Relaxed point defects in Hf2TaN2 (P4/nmm)

Each is one defect in a periodic cell, named by the atoms that it adds and removes. Nearby atoms may have rearranged, and its site needn't be the most stable one. Unless it was free, the lattice is the bulk crystal's, which may come from another functional.

O in place of one N atom (Hf36N35OTa18), relaxed in r2SCAN:
90
Lattice="9.7185 0 0 0 9.7185 0 0 0 12.4428" pbc="T T T"
O 0.81 0.81 1.101
N 4.026 0.81 1.116
N 7.313 0.81 1.116
N 0.81 4.026 1.116
N 4.052 4.052 1.12
N 7.286 4.052 1.12
N 0.81 7.313 1.116
N 4.052 7.286 1.12
N 7.286 7.286 1.12
Hf 5.669 2.406 1.181
Hf 2.492 2.492 1.179
Hf 8.846 2.492 1.179
Hf 2.406 5.669 1.181
Hf 5.669 5.669 1.186
Hf 8.932 5.669 1.181
Hf 2.492 8.846 1.179
Hf 8.846 8.846 1.179
Hf 5.669 8.932 1.181
N 2.425 2.425 3.287
N 5.669 2.43 3.298
N 8.913 2.425 3.287
N 2.43 5.669 3.298
N 5.669 5.669 3.305
N 8.908 5.669 3.298
N 2.425 8.913 3.287
N 5.669 8.908 3.298
N 8.913 8.913 3.287
Hf 4.048 0.81 3.484
Hf 7.291 0.81 3.484
Hf 0.81 4.048 3.484
Hf 4.046 4.046 3.49
Hf 7.292 4.046 3.49
Hf 0.81 7.291 3.484
Hf 4.046 7.292 3.49
Hf 7.292 7.292 3.49
Hf 0.81 0.81 3.562
Ta 2.43 2.43 5.481
Ta 5.669 2.428 5.482
Ta 8.908 2.43 5.481
Ta 2.428 5.669 5.482
Ta 5.669 5.669 5.479
Ta 8.91 5.669 5.482
Ta 2.43 8.908 5.481
Ta 5.669 8.91 5.482
Ta 8.908 8.908 5.481
Ta 0.81 0.81 6.964
Ta 4.05 0.81 6.963
Ta 7.288 0.81 6.963
Ta 0.81 4.05 6.963
Ta 4.048 4.048 6.962
Ta 7.29 4.048 6.962
Ta 0.81 7.288 6.963
Ta 4.048 7.29 6.962
Ta 7.29 7.29 6.962
Hf 2.433 2.433 8.965
Hf 5.669 2.431 8.962
Hf 8.905 2.433 8.965
Hf 2.431 5.669 8.962
Hf 5.669 5.669 8.962
Hf 8.907 5.669 8.962
Hf 2.433 8.905 8.965
Hf 5.669 8.907 8.962
Hf 8.905 8.905 8.965
N 0.81 0.81 9.131
N 4.053 0.81 9.142
N 7.286 0.81 9.142
N 4.05 4.05 9.14
N 7.289 4.05 9.14
N 0.81 4.053 9.142
N 0.81 7.286 9.142
N 4.05 7.289 9.14
N 7.289 7.289 9.14
Hf 0.81 0.81 11.206
Hf 4.036 0.81 11.258
Hf 7.303 0.81 11.258
N 2.427 2.427 11.338
N 5.669 2.421 11.328
N 8.912 2.427 11.338
Hf 0.81 4.036 11.258
Hf 4.059 4.059 11.251
Hf 7.279 4.059 11.251
N 2.421 5.669 11.328
N 5.669 5.669 11.324
N 8.918 5.669 11.328
Hf 0.81 7.303 11.258
Hf 4.059 7.279 11.251
Hf 7.279 7.279 11.251
N 2.427 8.912 11.338
N 5.669 8.918 11.328
N 8.912 8.912 11.338
